Relaxed point defects in Re4Al3Si5 (Pmm2)

Each is one defect in a periodic cell, named by the atoms that it adds and removes. Nearby atoms may have rearranged, and its site needn't be the most stable one. Unless it was free, the lattice is the bulk crystal's, which may come from another functional.

One interstitial H atom (Al6HRe8Si10), relaxed in r2SCAN with the lattice free:
25
Lattice="4.5233 -4.5155 0.0089 -0.0088 -4.5087 -7.8767 0.0358 18.0666 15.7353" pbc="T T T"
Re 2.281 -6.716 -7.773
Re 0.017 -2.229 -3.951
Re 2.316 -4.451 -3.906
Si 0.083 0.014 -2.689
Al 2.261 -2.152 -2.615
Al 4.482 -2.292 -1.31
Si 2.305 0.057 -1.279
Re 4.522 0.058 0.049
Re 0.058 0.026 0.051
Re 2.322 2.242 0.108
Si 0.025 2.274 1.326
Si 2.315 0.04 1.373
Al 0.054 4.552 2.617
Si 2.312 2.297 2.698
Re 2.326 4.579 3.937
Re 0.045 6.806 3.931
Si 0.046 9.081 5.2
Al 2.31 6.833 5.287
Si 2.46 9.226 6.533
Al 0.049 11.325 6.574
H 1.246 7.937 7.111
Si 2.337 9.081 9.224
Si 0.06 11.324 9.184
Al 0.083 13.574 10.495
Si 2.314 11.347 10.573
